Crystal record: Cs3KNa2P3H3 (R3)

Cs3KNa2P3H3 was modelled from CsNaPH (P3m1; itself a constructed crystal) by replacing 33.3% of the Na by K in an ordered pattern.

Method
The geometry is from HSE06 (our DFT code, 420 eV cutoff) under symmetry constraints. Values from r2SCAN (our DFT code) and the machine-learned potential PET-MAD-S 1.6+D3(BJ) follow a separate relaxation.

Computing times, on virtual CPUs of a shared AMD EPYC server
Method | k-points | One run
HSE06 (our DFT code) | 4×4×4 | 80 s on 2 CPUs
HSE06 (VASP) | 2×2×2 | not given
r2SCAN (our DFT code) | 4×4×4 | 43 s on 1 CPU
SCAN (GPAW) | 4×4×4 | not given
mTASK (VASP) | 4×4×4 | not given
r2SCANh (VASP) | 2×2×2 | not given
PET-MAD-S 1.6+D3(BJ) | n/a | under 1 s on 1 CPU
One run is the wall time to compute the 12-atom cell from scratch, at fixed geometry with those k-points, plus any analysis of its bands, orbitals and charges, which differs between methods. Semilocal runs correct the energies, forces and stresses of HSE06 (VASP) for a coarse k-mesh, and a single run's time leaves them out.

The formation energy's elemental references include orthorhombic P.

Properties
Property | Method and value
Band gap (eV) | HSE06 gives 1.76, r2SCAN gives 1.37
Formation energy (eV/atom) | HSE06 gives −0.357, r2SCAN gives −0.430, PET-MAD-S 1.6+D3(BJ) gives −0.433
Volume per atom (Å³) | HSE06 gives 29.31, r2SCAN gives 29.00, PET-MAD-S 1.6+D3(BJ) gives 27.37
Bulk modulus (GPa) | PET-MAD-S 1.6+D3(BJ) gives 16

In HSE06 the gap is indirect; the valence edge is mainly P p; the conduction edge is mainly P s and Cs s. mTASK in the program VASP disagrees on the band gap, giving 3.75 eV. LDA in the program Quantum ESPRESSO disagrees on the band gap, giving 0.77 eV.

Stability
At 0 K, PBEsol in our DFT code finds a vibration that is very soft or unstable.

Structure
data_Cs3KNa2P3H3
_symmetry_space_group_name_H-M 'R3'
_symmetry_Int_Tables_number 146
_cell_length_a 9.093
_cell_length_b 9.093
_cell_length_c 14.737
_cell_angle_alpha 90
_cell_angle_beta 90
_cell_angle_gamma 120
loop_
_atom_site_label
_atom_site_fract_x
_atom_site_fract_y
_atom_site_fract_z
H1 0.3267 0.0002 0.2575
K1 0 0 0.1747
Na1 0 0 0.4975
Na2 0 0 0.8346
P1 0.3541 0.0001 0.161
Cs1 0.3375 0.3253 0.0041